Relaxed surfaces of Fe2GeCo3 (Immm)

Miller indices refer to the conventional cell with roughly a = 4.0 Å, b = 5.7 Å, c = 12.1 Å. A slab's termination, or an adsorbate's site, needn't be the most stable one. Unless it was free, the lattice is the bulk crystal's, which may come from another functional.

A (001) slab (12 Co, 8 Fe and 4 Ge atoms, net moment 43.2 μB), relaxed in r2SCAN:
24
Lattice="4.0324 0 0 0 5.6935 0 0 0 24.2449" pbc="T T F"
Ge 0 0 6.97
Fe 0 2.847 7.132
Co 2.016 1.421 7.185
Co 2.016 4.272 7.185
Fe 2.016 0 9.112
Co 0 1.445 9.11
Fe 2.016 2.847 9.074
Co 0 4.249 9.11
Ge 0 0 11.121
Co 2.016 1.44 11.109
Fe 0 2.847 11.099
Co 2.016 4.253 11.109
Fe 2.016 0 13.146
Co 0 1.406 13.136
Ge 2.016 2.847 13.124
Co 0 4.287 13.136
Co 2.016 1.402 15.135
Fe 0 2.847 15.132
Co 2.016 4.291 15.135
Fe 0 0 15.17
Fe 2.016 0 17.112
Co 0 1.425 17.06
Co 0 4.268 17.06
Ge 2.016 2.847 17.275

A (100) slab (36 Co, 24 Fe and 12 Ge atoms, net moment 128.7 μB), relaxed in r2SCAN:
72
Lattice="5.6935 0 0 0 12.1147 0 0 0 24.2211" pbc="T T F"
Ge 0 4.001 6.952
Ge 0 8.114 6.952
Fe 0 0 7.068
Fe 2.847 0 7.087
Fe 2.847 4.046 7.126
Fe 2.847 8.069 7.126
Co 1.401 1.985 7.167
Co 4.292 1.985 7.167
Co 1.408 6.057 7.159
Co 4.285 6.057 7.159
Co 1.401 10.129 7.167
Co 4.292 10.129 7.167
Co 1.394 0 9.104
Co 4.3 0 9.104
Fe 0 2.016 9.091
Ge 2.847 2.017 9.1
Co 1.43 4.059 9.098
Co 4.263 4.059 9.098
Fe 0 6.057 9.092
Fe 2.847 6.057 9.059
Co 1.43 8.056 9.098
Co 4.263 8.056 9.098
Fe 0 10.099 9.091
Ge 2.847 10.097 9.1
Fe 0 0 11.103
Fe 2.847 0 11.106
Co 1.415 1.998 11.116
Co 4.278 1.998 11.116
Ge 0 4.032 11.103
Fe 2.847 4.05 11.096
Co 1.456 6.057 11.112
Co 4.237 6.057 11.112
Ge 0 8.083 11.103
Fe 2.847 8.064 11.096
Co 1.415 10.116 11.116
Co 4.278 10.116 11.116
Co 1.391 0 13.109
Co 4.303 0 13.109
Fe 0 2.007 13.125
Ge 2.847 2.025 13.118
Co 1.431 4.059 13.105
Co 4.262 4.059 13.105
Fe 0 6.057 13.115
Fe 2.847 6.057 13.118
Co 1.431 8.056 13.105
Co 4.262 8.056 13.105
Fe 0 10.108 13.125
Ge 2.847 10.089 13.118
Fe 2.847 0 15.129
Co 1.417 1.998 15.123
Co 4.277 1.998 15.123
Ge 0 4.04 15.121
Fe 2.847 4.042 15.13
Co 1.453 6.057 15.117
Co 4.241 6.057 15.117
Ge 0 8.075 15.121
Fe 2.847 8.073 15.13
Co 1.417 10.116 15.123
Co 4.277 10.116 15.123
Fe 0 0 15.162
Co 1.439 0 17.062
Co 4.255 0 17.062
Fe 0 2.011 17.095
Co 1.445 4.072 17.054
Co 4.248 4.072 17.054
Fe 0 6.057 17.134
Co 1.445 8.043 17.054
Co 4.248 8.043 17.054
Fe 0 10.103 17.095
Fe 2.847 6.057 17.153
Ge 2.847 2.056 17.269
Ge 2.847 10.058 17.269

A (123) slab (36 Co, 24 Fe and 12 Ge atoms, net moment 128.4 μB), relaxed in r2SCAN:
72
Lattice="6.99 0 0 -0.0075 9.8721 0 0 0 24.255" pbc="T T F"
Ge 2.312 3.288 6.981
Ge 4.677 6.608 6.979
Fe 6.988 0.006 7.091
Fe 4.673 1.642 7.127
Fe 0.015 4.946 7.137
Fe 2.306 8.242 7.13
Co 2.29 0.824 7.181
Co 6.964 2.459 7.185
Co 4.66 4.131 7.179
Co 2.371 5.747 7.182
Co -0.005 7.448 7.188
Co 4.693 9.066 7.186
Ge 3.494 0.008 9.111
Co 5.837 0.845 9.096
Fe 1.16 1.661 9.1
Co 3.511 2.491 9.12
Fe 5.824 3.302 9.081
Co 1.156 4.117 9.115
Fe 3.509 4.941 9.12
Co 5.814 5.751 9.138
Ge 1.184 6.584 9.11
Co 3.518 7.398 9.142
Fe 5.825 8.231 9.109
Co 1.156 9.064 9.102
Ge 0.012 0.01 11.122
Co 2.346 0.819 11.144
Fe 4.666 1.658 11.112
Co 6.978 2.484 11.113
Ge 2.331 3.299 11.118
Co 4.683 4.134 11.118
Fe -0.001 4.94 11.114
Co 2.355 5.773 11.135
Fe 4.667 6.587 11.12
Co 6.981 7.405 11.128
Fe 2.343 8.233 11.125
Co 4.651 9.047 11.15
Fe 3.505 0.007 13.135
Co 5.817 0.821 13.12
Fe 1.183 1.655 13.141
Co 3.489 2.461 13.137
Ge 5.841 3.296 13.137
Co 1.194 4.111 13.142
Fe 3.506 4.937 13.143
Co 5.826 5.776 13.111
Ge 1.17 6.585 13.133
Co 3.513 7.42 13.105
Fe 5.822 8.234 13.13
Co 1.183 9.062 13.127
Ge 6.988 0.011 15.145
Co 2.358 0.844 15.117
Fe 4.663 1.654 15.135
Co 0.026 2.478 15.14
Co 4.661 4.104 15.135
Ge 4.678 6.587 15.144
Fe 2.339 8.236 15.146
Co 4.646 9.069 15.113
Fe 2.348 3.293 15.174
Fe 0.022 4.934 15.155
Co 2.335 5.749 15.159
Co 0.018 7.403 15.153
Co 5.801 0.847 17.073
Fe 1.167 1.648 17.118
Co 3.512 2.464 17.076
Co 1.208 4.136 17.07
Fe 3.499 4.953 17.128
Co 5.882 5.771 17.074
Co 3.472 7.4 17.069
Fe 5.858 8.225 17.125
Co 1.179 9.019 17.067
Fe 1.184 6.589 17.164
Ge 5.86 3.307 17.274
Ge 3.488 9.859 17.276
